Relaxed structures from a DFT study of Hf on Cu's site at the coherent twin boundary on (111) in Cu (Fm-3m)

They can include metastable forms and reference structures, such as a clean host or a free molecule. Learned potentials proposed many of the starting structures, and made any amorphous part.

A guest at one site (Cu191Hf), relaxed in r2SCAN:
192
Lattice="7.5852 -4.3793 0 0 8.7586 0 0 0 33.0426" pbc="T T T"
Cu 5.057 -2.92 2.039
Cu 7.584 -2.917 2.03
Cu 3.791 -0.732 2.03
Cu 6.309 -0.723 2.025
Cu 2.528 1.46 2.017
Cu 5.058 1.462 2.03
Cu 1.261 3.649 2.03
Cu 3.796 3.649 2.03
Cu 6.333 3.656 2.025
Cu 0 5.839 2.039
Cu 2.528 5.826 2.025
Cu 1.266 8.026 2.03
Cu 6.331 -3.643 4.104
Cu 5.046 -1.455 4.104
Cu 7.559 -1.445 4.068
Cu 1.263 0.729 4.073
Cu 3.793 0.729 4.073
Cu 6.311 0.736 4.104
Cu 2.528 2.92 4.073
Cu 5.083 2.935 4.068
Cu 1.263 5.098 4.104
Cu 3.793 5.098 4.104
Cu 0.01 7.304 4.104
Cu 2.528 7.269 4.068
Cu 2.528 -0.05 6.091
Cu 1.221 2.215 6.091
Cu 3.836 2.215 6.091
Cu 6.3 -2.17 6.162
Cu 0.029 0.017 6.187
Cu 5.027 0.017 6.187
Cu 7.558 0.009 6.162
Cu 6.342 2.209 6.162
Cu 2.528 4.345 6.187
Cu 5.084 4.388 6.162
Cu 1.27 6.541 6.162
Cu 3.787 6.541 6.162
Cu 5.057 -2.92 8.255
Cu 7.504 -2.892 8.255
Cu 3.809 -0.814 8.255
Cu 6.301 -0.718 8.255
Hf 2.528 1.46 8.255
Cu 5.138 1.487 8.255
Cu 1.2 3.706 8.255
Cu 3.857 3.706 8.255
Cu 6.341 3.661 8.255
Cu 0 5.839 8.255
Cu 2.528 5.816 8.255
Cu 1.248 7.945 8.255
Cu 6.3 -2.17 10.348
Cu 0.029 0.017 10.323
Cu 5.027 0.017 10.323
Cu 7.558 0.009 10.348
Cu 6.342 2.209 10.348
Cu 2.528 4.345 10.323
Cu 5.084 4.388 10.348
Cu 1.27 6.541 10.348
Cu 3.787 6.541 10.348
Cu 2.528 -0.05 10.419
Cu 1.221 2.215 10.419
Cu 3.836 2.215 10.419
Cu 6.331 -3.643 12.406
Cu 5.046 -1.455 12.406
Cu 7.559 -1.445 12.443
Cu 1.263 0.729 12.438
Cu 3.793 0.729 12.438
Cu 6.311 0.736 12.406
Cu 2.528 2.92 12.438
Cu 5.083 2.935 12.443
Cu 1.263 5.098 12.406
Cu 3.793 5.098 12.406
Cu 0.01 7.304 12.406
Cu 2.528 7.269 12.443
Cu 5.057 -2.92 14.472
Cu 7.584 -2.917 14.481
Cu 3.791 -0.732 14.481
Cu 6.309 -0.723 14.486
Cu 2.528 1.46 14.493
Cu 5.058 1.462 14.481
Cu 1.261 3.649 14.481
Cu 3.796 3.649 14.481
Cu 6.333 3.656 14.486
Cu 0 5.839 14.472
Cu 2.528 5.826 14.486
Cu 1.266 8.026 14.481
Cu 3.792 -2.19 16.537
Cu 6.321 -2.189 16.537
Cu 0.004 0.002 16.542
Cu 2.528 -0.002 16.543
Cu 5.053 0.002 16.542
Cu 1.262 2.191 16.543
Cu 3.794 2.191 16.543
Cu 6.321 2.19 16.537
Cu -0.001 4.379 16.537
Cu 2.528 4.375 16.542
Cu 5.057 4.379 16.537
Cu 1.265 6.568 16.537
Cu 6.321 -3.65 18.596
Cu 5.057 -1.459 18.596
Cu 7.584 -1.459 18.6
Cu 1.265 0.731 18.6
Cu 3.791 0.731 18.6
Cu 6.321 0.729 18.596
Cu 2.528 2.918 18.6
Cu 5.058 2.92 18.6
Cu 1.265 5.109 18.596
Cu 3.792 5.109 18.596
Cu -0.001 7.299 18.596
Cu 2.528 7.298 18.6
Cu 5.057 -2.92 20.653
Cu 1.263 -0.73 20.656
Cu 3.793 -0.73 20.656
Cu 6.32 -0.729 20.657
Cu 0 1.459 20.656
Cu 2.528 1.46 20.66
Cu 5.057 1.459 20.656
Cu 1.265 3.65 20.656
Cu 3.792 3.65 20.656
Cu 6.322 3.65 20.657
Cu 0 5.839 20.653
Cu 2.528 5.838 20.657
Cu 3.793 -2.19 22.713
Cu 6.32 -2.19 22.713
Cu 0 0 22.715
Cu 2.528 -0.001 22.714
Cu 5.056 0 22.715
Cu 1.263 2.19 22.714
Cu 3.794 2.19 22.714
Cu 6.322 2.189 22.713
Cu 0 4.38 22.713
Cu 2.528 4.379 22.715
Cu 5.057 4.38 22.713
Cu 1.263 6.569 22.713
Cu 6.321 -3.65 24.776
Cu 5.057 -1.46 24.776
Cu 7.584 -1.459 24.776
Cu 1.265 0.73 24.776
Cu 3.792 0.73 24.776
Cu 6.321 0.73 24.776
Cu 2.528 2.919 24.776
Cu 5.058 2.92 24.776
Cu 1.264 5.11 24.776
Cu 3.792 5.11 24.776
Cu 0 7.299 24.776
Cu 2.528 7.298 24.776
Cu 3.793 -2.19 26.84
Cu 6.32 -2.19 26.84
Cu 0 0 26.838
Cu 2.528 -0.001 26.839
Cu 5.056 0 26.838
Cu 1.263 2.19 26.839
Cu 3.794 2.19 26.839
Cu 6.322 2.189 26.84
Cu 0 4.38 26.84
Cu 2.528 4.379 26.838
Cu 5.057 4.38 26.84
Cu 1.263 6.569 26.84
Cu 5.057 -2.92 28.899
Cu 1.263 -0.73 28.897
Cu 3.793 -0.73 28.897
Cu 6.32 -0.729 28.895
Cu 0 1.459 28.897
Cu 2.528 1.46 28.893
Cu 5.057 1.459 28.897
Cu 1.265 3.65 28.897
Cu 3.792 3.65 28.897
Cu 6.322 3.65 28.895
Cu 0 5.839 28.899
Cu 2.528 5.838 28.895
Cu 6.321 -3.65 30.957
Cu 5.057 -1.459 30.957
Cu 7.584 -1.459 30.953
Cu 1.265 0.731 30.953
Cu 3.791 0.731 30.953
Cu 6.321 0.729 30.957
Cu 2.528 2.918 30.953
Cu 5.058 2.92 30.953
Cu 1.265 5.109 30.957
Cu 3.792 5.109 30.957
Cu -0.001 7.299 30.957
Cu 2.528 7.298 30.953
Cu 3.792 -2.19 33.016
Cu 6.321 -2.189 33.016
Cu 0.004 0.002 33.011
Cu 2.528 -0.002 33.01
Cu 5.053 0.002 33.011
Cu 1.262 2.191 33.01
Cu 3.794 2.191 33.01
Cu 6.321 2.19 33.016
Cu -0.001 4.379 33.016
Cu 2.528 4.375 33.011
Cu 5.057 4.379 33.016
Cu 1.265 6.568 33.016

A guest at one site (Cu191Hf), relaxed in r2SCAN:
192
Lattice="7.5852 -4.3793 0 0 8.7586 0 0 0 33.0426" pbc="T T T"
Cu 5.032 -2.905 2.006
Cu 1.264 -0.73 2.014
Cu 3.785 -0.724 2.039
Cu 6.32 -0.739 2.039
Cu 0 1.46 2.014
Cu 2.553 1.474 2.006
Cu 5.065 1.463 2.039
Cu 1.266 3.64 2.039
Cu 6.321 3.649 2.014
Cu 3.8 3.655 2.039
Cu 0 5.81 2.006
Cu 2.52 5.843 2.039
Cu 6.278 -3.625 4.036
Cu 1.307 0.755 4.036
Cu 0 7.249 4.036
Cu 5.036 -1.451 4.1
Cu 2.509 -1.448 4.115
Cu 3.811 0.744 4.1
Cu 6.324 0.707 4.1
Cu 0 2.897 4.115
Cu 2.55 2.928 4.1
Cu 5.076 2.931 4.115
Cu 1.261 5.086 4.1
Cu 3.774 5.123 4.1
Cu 3.792 -2.189 6.187
Cu 6.28 -2.121 6.186
Hf 0 0 6.197
Cu 2.608 0.002 6.186
Cu 5.057 0 6.184
Cu 6.282 2.12 6.186
Cu 3.793 2.19 6.187
Cu 1.305 2.258 6.186
Cu 0 4.378 6.187
Cu 2.528 4.379 6.184
Cu 4.977 4.381 6.186
Cu 1.303 6.499 6.186
Cu 5.076 -2.931 8.27
Cu 1.314 -0.759 8.342
Cu 3.811 -0.741 8.276
Cu 6.321 -0.708 8.276
Cu 2.509 1.448 8.27
Cu 5.038 1.449 8.276
Cu 0 1.518 8.342
Cu 3.774 3.639 8.276
Cu 6.271 3.62 8.342
Cu 1.264 3.671 8.276
Cu 2.547 5.828 8.276
Cu 0 5.862 8.27
Cu 3.787 -2.187 10.344
Cu 5.057 0 10.347
Cu 3.798 2.193 10.344
Cu 0 4.373 10.344
Cu 2.528 4.379 10.347
Cu 6.308 -2.182 10.369
Cu 0 0 10.358
Cu 2.542 0.008 10.369
Cu 1.278 2.198 10.369
Cu 6.321 2.174 10.369
Cu 5.043 4.387 10.369
Cu 1.264 6.553 10.369
Cu 6.321 -3.649 12.416
Cu 2.525 -1.458 12.415
Cu 5.05 -1.458 12.416
Cu 1.265 0.73 12.416
Cu 3.798 0.735 12.416
Cu 6.323 0.723 12.416
Cu 0 2.916 12.415
Cu 2.535 2.921 12.416
Cu 5.06 2.921 12.415
Cu 1.262 5.102 12.416
Cu 3.787 5.114 12.416
Cu 0 7.298 12.416
Cu 5.057 -2.92 14.473
Cu 1.264 -0.73 14.475
Cu 3.79 -0.729 14.474
Cu 6.321 -0.732 14.474
Cu 0 1.46 14.475
Cu 2.528 1.46 14.473
Cu 5.059 1.461 14.474
Cu 1.264 3.647 14.474
Cu 6.321 3.649 14.475
Cu 3.795 3.651 14.474
Cu 0 5.839 14.473
Cu 2.526 5.84 14.474
Cu 3.792 -2.19 16.533
Cu 6.321 -2.19 16.534
Cu 0 0 16.532
Cu 2.528 0 16.534
Cu 5.057 0 16.53
Cu 1.264 2.189 16.534
Cu 3.793 2.19 16.533
Cu 6.321 2.19 16.534
Cu 0 4.379 16.533
Cu 2.528 4.379 16.53
Cu 5.058 4.379 16.534
Cu 1.264 6.57 16.534
Cu 6.321 -3.65 18.591
Cu 2.528 -1.46 18.592
Cu 5.058 -1.459 18.591
Cu 1.264 0.73 18.591
Cu 3.793 0.729 18.591
Cu 6.32 0.73 18.591
Cu 0 2.919 18.592
Cu 2.528 2.92 18.591
Cu 5.057 2.92 18.592
Cu 1.265 5.109 18.591
Cu 3.792 5.108 18.591
Cu 0 7.299 18.591
Cu 5.057 -2.92 20.648
Cu 2.528 1.459 20.648
Cu 0 5.84 20.648
Cu 1.264 -0.73 20.65
Cu 3.793 -0.73 20.65
Cu 6.321 -0.729 20.65
Cu 0 1.46 20.65
Cu 5.056 1.459 20.65
Cu 3.792 3.649 20.65
Cu 6.321 3.649 20.65
Cu 1.264 3.65 20.65
Cu 2.529 5.839 20.65
Cu 3.793 -2.19 22.708
Cu 6.321 -2.189 22.707
Cu 0 0 22.707
Cu 2.529 0 22.707
Cu 5.057 0 22.708
Cu 1.265 2.19 22.707
Cu 3.792 2.189 22.708
Cu 6.321 2.189 22.707
Cu 0 4.38 22.708
Cu 2.528 4.379 22.708
Cu 5.056 4.379 22.707
Cu 1.264 6.568 22.707
Cu 6.32 -3.649 24.77
Cu 2.528 -1.46 24.77
Cu 5.057 -1.459 24.771
Cu 1.265 0.73 24.77
Cu 3.793 0.729 24.771
Cu 6.32 0.73 24.771
Cu 0 2.919 24.77
Cu 2.528 2.92 24.771
Cu 5.057 2.92 24.77
Cu 1.265 5.109 24.771
Cu 3.792 5.109 24.771
Cu 0 7.298 24.77
Cu 3.792 -2.189 26.833
Cu 6.321 -2.189 26.834
Cu 0 0 26.829
Cu 2.529 -0.001 26.834
Cu 5.057 0 26.837
Cu 1.264 2.19 26.834
Cu 3.793 2.19 26.833
Cu 6.32 2.19 26.834
Cu 0 4.379 26.833
Cu 2.528 4.379 26.837
Cu 5.057 4.379 26.834
Cu 1.265 6.569 26.834
Cu 5.056 -2.919 28.889
Cu 1.263 -0.729 28.889
Cu 3.792 -0.731 28.894
Cu 6.322 -0.73 28.894
Cu 0 1.458 28.889
Cu 2.529 1.46 28.889
Cu 5.056 1.46 28.894
Cu 1.264 3.65 28.894
Cu 3.793 3.649 28.894
Cu 6.323 3.65 28.889
Cu 0 5.839 28.889
Cu 2.529 5.84 28.894
Cu 6.32 -3.649 30.948
Cu 2.524 -1.457 30.948
Cu 1.266 0.731 30.948
Cu 0 2.915 30.948
Cu 5.061 2.922 30.948
Cu 0 7.297 30.948
Cu 5.056 -1.46 30.952
Cu 3.792 0.73 30.952
Cu 6.322 0.73 30.952
Cu 2.529 2.919 30.952
Cu 1.264 5.109 30.952
Cu 3.793 5.11 30.952
Cu 3.781 -2.183 33.004
Cu 6.318 -2.19 33.01
Cu 0 0 32.999
Cu 2.529 0.002 33.01
Cu 5.057 0 33.015
Cu 1.267 2.189 33.01
Cu 3.804 2.196 33.004
Cu 6.323 2.188 33.01
Cu 0 4.366 33.004
Cu 2.528 4.379 33.015
Cu 5.056 4.382 33.01
Cu 1.263 6.567 33.01

A guest at one site (Cu191Hf), relaxed in r2SCAN:
192
Lattice="7.5852 -4.3793 0 0 8.7586 0 0 0 33.0426" pbc="T T T"
Cu 5.038 -2.906 2.036
Cu 7.541 -2.894 1.968
Cu 6.3 -0.721 2.036
Cu 2.573 1.485 1.968
Cu 5.075 1.474 2.036
Cu 3.814 3.658 2.036
Cu 0.003 5.816 2.036
Cu 2.526 5.816 2.036
Cu 1.264 7.978 1.968
Cu 3.773 -0.718 2.05
Cu 1.264 3.626 2.05
Cu 6.341 3.661 2.05
Cu 5.056 -1.46 4.123
Cu 7.545 -1.391 4.123
Hf 1.264 0.73 4.123
Cu 3.872 0.73 4.123
Cu 6.321 0.73 4.123
Cu 5.057 2.92 4.123
Cu 7.546 2.851 4.123
Cu 2.568 2.988 4.123
Cu 1.264 5.109 4.123
Cu 3.793 5.109 4.123
Cu 6.242 5.11 4.123
Cu 2.568 7.23 4.123
Cu 3.814 -2.199 6.209
Cu 6.34 -2.201 6.196
Cu 5.075 -0.014 6.209
Cu 3.773 2.178 6.196
Cu 6.3 2.181 6.209
Cu 0.003 4.402 6.209
Cu 2.526 4.402 6.209
Cu 5.038 4.365 6.209
Cu 1.264 6.591 6.196
Cu 2.573 -0.026 6.276
Cu 1.264 2.242 6.276
Cu 7.54 4.353 6.276
Cu 1.264 -0.729 8.299
Cu 3.818 -0.745 8.309
Cu 6.329 -0.732 8.276
Cu 0 1.46 8.299
Cu 2.528 1.46 8.299
Cu 5.051 1.454 8.276
Cu 7.583 1.468 8.276
Cu 3.784 3.647 8.276
Cu 6.295 3.635 8.309
Cu 1.264 3.679 8.309
Cu 2.531 5.848 8.276
Cu 5.063 5.833 8.276
Cu 6.318 -2.188 10.348
Cu 3.795 2.191 10.348
Cu 1.264 6.566 10.348
Cu 2.531 -0.001 10.355
Cu 5.062 0.003 10.355
Cu 7.58 0.003 10.355
Cu 1.264 2.192 10.355
Cu 6.321 2.184 10.355
Cu 2.534 4.382 10.355
Cu 5.052 4.383 10.355
Cu 7.583 4.378 10.355
Cu 3.792 6.563 10.355
Cu 6.321 -3.648 12.411
Cu 5.055 -1.459 12.407
Cu 7.584 -1.461 12.411
Cu 1.264 0.73 12.41
Cu 3.792 0.731 12.411
Cu 6.321 0.73 12.417
Cu 2.53 2.919 12.411
Cu 5.058 2.92 12.407
Cu 1.264 5.107 12.407
Cu 3.793 5.109 12.417
Cu 0.001 7.298 12.411
Cu 2.527 7.298 12.411
Cu 5.057 -2.918 14.469
Cu 1.264 -0.729 14.47
Cu 3.792 -0.73 14.469
Cu 6.32 -0.731 14.469
Cu 0.001 1.459 14.47
Cu 2.528 1.459 14.47
Cu 5.056 1.461 14.469
Cu 1.264 3.649 14.469
Cu 3.794 3.648 14.469
Cu 6.321 3.65 14.469
Cu 0.002 5.839 14.469
Cu 2.527 5.839 14.469
Cu 6.322 -2.19 16.528
Cu 0 0 16.528
Cu 2.529 0 16.528
Cu 5.057 0.001 16.527
Cu 7.584 0 16.527
Cu 1.264 2.19 16.528
Cu 3.792 2.189 16.528
Cu 6.322 2.189 16.527
Cu 2.529 4.379 16.527
Cu 5.057 4.38 16.527
Cu 1.264 6.57 16.528
Cu 3.792 6.568 16.527
Cu 6.321 -3.649 18.586
Cu 2.528 -1.46 18.586
Cu 5.057 -1.46 18.583
Cu 1.264 0.73 18.586
Cu 3.792 0.73 18.586
Cu 6.321 0.73 18.588
Cu 0 2.919 18.586
Cu 2.528 2.919 18.586
Cu 5.057 2.92 18.583
Cu 1.264 5.109 18.583
Cu 3.793 5.109 18.588
Cu 0 7.299 18.586
Cu 5.057 -2.919 20.644
Cu 1.264 -0.73 20.644
Cu 3.794 -0.73 20.643
Cu 6.321 -0.73 20.644
Cu 0 1.46 20.644
Cu 2.528 1.46 20.644
Cu 5.056 1.46 20.644
Cu 3.793 3.649 20.644
Cu 6.32 3.649 20.643
Cu 1.264 3.651 20.643
Cu 0.001 5.839 20.644
Cu 2.528 5.839 20.644
Cu 3.792 -2.19 22.702
Cu 6.322 -2.19 22.703
Cu 2.53 -0.001 22.7
Cu 5.057 0 22.702
Cu 1.264 2.191 22.7
Cu 3.791 2.189 22.703
Cu 6.321 2.189 22.702
Cu -0.001 4.379 22.702
Cu 2.529 4.379 22.702
Cu 5.056 4.38 22.702
Cu 7.584 4.379 22.7
Cu 1.264 6.57 22.703
Cu 2.529 -1.46 24.765
Cu 5.057 -1.46 24.763
Cu 1.264 0.73 24.759
Cu 3.793 0.729 24.765
Cu 6.321 0.73 24.767
Cu 0.001 2.92 24.765
Cu 2.528 2.92 24.765
Cu 5.057 2.92 24.763
Cu 7.584 2.92 24.765
Cu 1.264 5.109 24.763
Cu 3.793 5.109 24.767
Cu 6.321 5.108 24.765
Cu 3.793 -2.189 26.83
Cu 6.321 -2.189 26.826
Cu 0.002 0.001 26.825
Cu 2.527 0.001 26.825
Cu 5.057 -0.001 26.83
Cu 1.264 2.188 26.825
Cu 3.793 2.19 26.826
Cu 6.32 2.19 26.83
Cu 0.001 4.38 26.83
Cu 2.528 4.38 26.83
Cu 5.057 4.379 26.83
Cu 1.264 6.568 26.826
Cu 5.057 -2.919 28.887
Cu 7.584 -2.919 28.883
Cu 3.788 -0.727 28.883
Cu 6.321 -0.73 28.887
Cu 2.53 1.461 28.883
Cu 5.057 1.46 28.887
Cu 1.264 3.645 28.883
Cu 3.793 3.649 28.887
Cu 6.325 3.652 28.883
Cu 0.001 5.839 28.887
Cu 2.528 5.839 28.887
Cu 1.264 8.027 28.883
Cu 6.32 -3.647 30.945
Cu 5.045 -1.453 30.938
Cu 7.582 -1.46 30.945
Cu 1.264 0.73 30.934
Cu 3.794 0.732 30.945
Cu 2.531 2.919 30.945
Cu 5.068 2.926 30.938
Cu 1.264 5.096 30.938
Cu 0.002 7.297 30.945
Cu 2.527 7.297 30.945
Cu 6.321 0.73 30.95
Cu 3.793 5.109 30.95
Cu 6.295 -2.175 32.983
Cu 0 0 32.991
Cu 2.529 0 32.991
Cu 5.049 0.006 33.016
Cu 7.584 -0.01 33.016
Cu 1.264 2.19 32.991
Cu 3.819 2.205 32.983
Cu 6.33 2.193 33.016
Cu 2.53 4.37 33.016
Cu 5.064 4.385 33.016
Cu 1.264 6.539 32.983
Cu 3.784 6.572 33.016

A guest at one site (Cu191Hf), relaxed in r2SCAN:
192
Lattice="7.5852 -4.3793 0 0 8.7586 0 0 0 33.0426" pbc="T T T"
Cu 5.057 -2.92 2.059
Cu 7.506 -2.919 2.059
Cu 3.832 -0.799 2.059
Cu 6.321 -0.73 2.059
Hf 2.528 1.46 2.059
Cu 5.136 1.46 2.059
Cu 6.321 3.65 2.059
Cu 1.224 3.718 2.059
Cu 3.832 3.718 2.059
Cu 0 5.839 2.059
Cu 2.528 5.839 2.059
Cu 1.225 7.96 2.059
Cu 5.078 -1.469 4.146
Cu 2.528 -1.437 4.132
Cu 6.339 0.716 4.146
Cu 0.02 2.908 4.132
Cu 5.037 2.908 4.132
Cu 7.564 2.911 4.146
Cu 1.267 5.132 4.146
Cu 3.79 5.132 4.146
Cu 6.303 5.095 4.146
Cu 1.22 0.704 4.212
Cu 3.837 0.704 4.212
Cu 2.528 2.971 4.212
Cu 3.794 -2.18 6.207
Cu 6.328 -2.196 6.207
Cu 2.528 0 6.231
Cu 5.083 -0.015 6.24
Cu 1.264 2.19 6.231
Cu 3.793 2.19 6.231
Cu 6.314 2.184 6.207
Cu 0.009 4.376 6.207
Cu 2.528 4.409 6.24
Cu 5.048 4.376 6.207
Cu 7.559 4.364 6.24
Cu 1.263 6.578 6.207
Cu 5.057 -2.92 8.279
Cu 7.584 -2.922 8.282
Cu 3.795 -0.729 8.282
Cu 6.332 -0.736 8.29
Cu 2.528 1.46 8.293
Cu 5.058 1.457 8.282
Cu 6.31 3.643 8.29
Cu 1.266 3.651 8.282
Cu 3.791 3.651 8.282
Cu 0 5.839 8.279
Cu 2.528 5.852 8.29
Cu 1.262 8.029 8.282
Cu 3.794 -2.188 10.349
Cu 6.322 -2.192 10.349
Cu 2.528 -0.002 10.348
Cu 5.058 -0.001 10.345
Cu 1.262 2.191 10.348
Cu 3.794 2.191 10.348
Cu 6.32 2.187 10.349
Cu 0.003 4.38 10.349
Cu 2.528 4.38 10.345
Cu 5.054 4.38 10.349
Cu 7.584 4.379 10.345
Cu 1.263 6.571 10.349
Cu 2.528 -1.46 12.407
Cu 5.058 -1.459 12.405
Cu 1.264 0.73 12.404
Cu 3.793 0.73 12.404
Cu 6.321 0.728 12.405
Cu 0 2.92 12.407
Cu 2.528 2.92 12.404
Cu 5.057 2.92 12.407
Cu 7.584 2.92 12.405
Cu 1.266 5.11 12.405
Cu 3.791 5.11 12.405
Cu 6.321 5.108 12.405
Cu 5.057 -2.92 14.461
Cu 1.264 -0.73 14.463
Cu 3.793 -0.73 14.463
Cu 6.321 -0.73 14.466
Cu 0 1.46 14.463
Cu 2.528 1.46 14.464
Cu 5.057 1.46 14.463
Cu 1.264 3.649 14.463
Cu 3.792 3.649 14.463
Cu 6.321 3.65 14.466
Cu 0 5.839 14.461
Cu 2.528 5.839 14.466
Cu 3.793 -2.19 16.521
Cu 6.32 -2.19 16.521
Cu 0.001 0.001 16.521
Cu 2.528 -0.001 16.522
Cu 5.056 0.001 16.521
Cu 1.263 2.19 16.522
Cu 3.793 2.19 16.522
Cu 6.321 2.189 16.521
Cu 0 4.38 16.521
Cu 2.528 4.378 16.521
Cu 5.056 4.38 16.521
Cu 1.263 6.569 16.521
Cu 6.321 -3.65 18.58
Cu 5.057 -1.459 18.58
Cu 7.584 -1.459 18.58
Cu 1.264 0.73 18.58
Cu 3.792 0.73 18.58
Cu 6.321 0.729 18.58
Cu 2.528 2.919 18.58
Cu 5.058 2.92 18.58
Cu 1.265 5.109 18.58
Cu 3.792 5.109 18.58
Cu 0 7.299 18.58
Cu 2.528 7.298 18.58
Cu 5.057 -2.92 20.636
Cu 1.264 -0.73 20.638
Cu 3.793 -0.73 20.638
Cu 6.32 -0.729 20.641
Cu 0 1.46 20.638
Cu 2.528 1.46 20.638
Cu 5.057 1.46 20.638
Cu 1.264 3.649 20.638
Cu 3.793 3.649 20.638
Cu 6.322 3.65 20.641
Cu 0 5.839 20.636
Cu 2.528 5.838 20.641
Cu 3.794 -2.19 22.696
Cu 6.32 -2.191 22.696
Cu 0.001 0 22.697
Cu 2.528 0 22.694
Cu 5.056 0 22.697
Cu 1.264 2.19 22.694
Cu 3.793 2.19 22.694
Cu 6.322 2.188 22.696
Cu 0.001 4.381 22.696
Cu 2.528 4.379 22.697
Cu 5.056 4.381 22.696
Cu 1.263 6.569 22.696
Cu 2.528 -1.46 24.757
Cu 5.058 -1.459 24.761
Cu 1.266 0.731 24.757
Cu 3.791 0.731 24.757
Cu 6.321 0.729 24.761
Cu 0 2.92 24.757
Cu 2.528 2.917 24.757
Cu 5.057 2.92 24.757
Cu 7.584 2.92 24.761
Cu 1.265 5.11 24.761
Cu 3.792 5.11 24.761
Cu 6.321 5.108 24.761
Cu 3.792 -2.19 26.824
Cu 6.321 -2.189 26.824
Cu 0.004 0.002 26.819
Cu 2.528 -0.002 26.82
Cu 5.053 0.002 26.819
Cu 1.263 2.19 26.82
Cu 3.794 2.19 26.82
Cu 6.321 2.19 26.824
Cu 0 4.379 26.824
Cu 2.528 4.375 26.819
Cu 5.057 4.379 26.824
Cu 1.265 6.569 26.824
Cu 5.057 -2.92 28.886
Cu 7.584 -2.917 28.881
Cu 3.791 -0.732 28.881
Cu 6.309 -0.723 28.874
Cu 2.528 1.46 28.87
Cu 5.058 1.462 28.881
Cu 1.261 3.649 28.881
Cu 3.795 3.649 28.881
Cu 6.333 3.656 28.874
Cu 0 5.839 28.886
Cu 2.528 5.826 28.874
Cu 1.266 8.026 28.881
Cu 7.559 -1.445 30.919
Cu 1.264 0.73 30.927
Cu 3.793 0.73 30.927
Cu 2.528 2.92 30.927
Cu 5.083 2.935 30.919
Cu 2.528 7.269 30.919
Cu 6.328 -3.643 30.952
Cu 5.048 -1.456 30.952
Cu 6.313 0.736 30.952
Cu 1.263 5.1 30.952
Cu 3.794 5.1 30.952
Cu 0.009 7.302 30.952
Cu 2.528 -0.051 32.947
Cu 1.22 2.215 32.947
Cu 3.837 2.215 32.947
Cu 6.302 -2.176 33.015
Cu 0.02 0.011 33.028
Cu 5.037 0.011 33.028
Cu 7.564 0.009 33.015
Cu 6.339 2.204 33.015
Cu 2.528 4.356 33.028
Cu 5.078 4.388 33.015
Cu 1.267 6.546 33.015
Cu 3.79 6.546 33.015
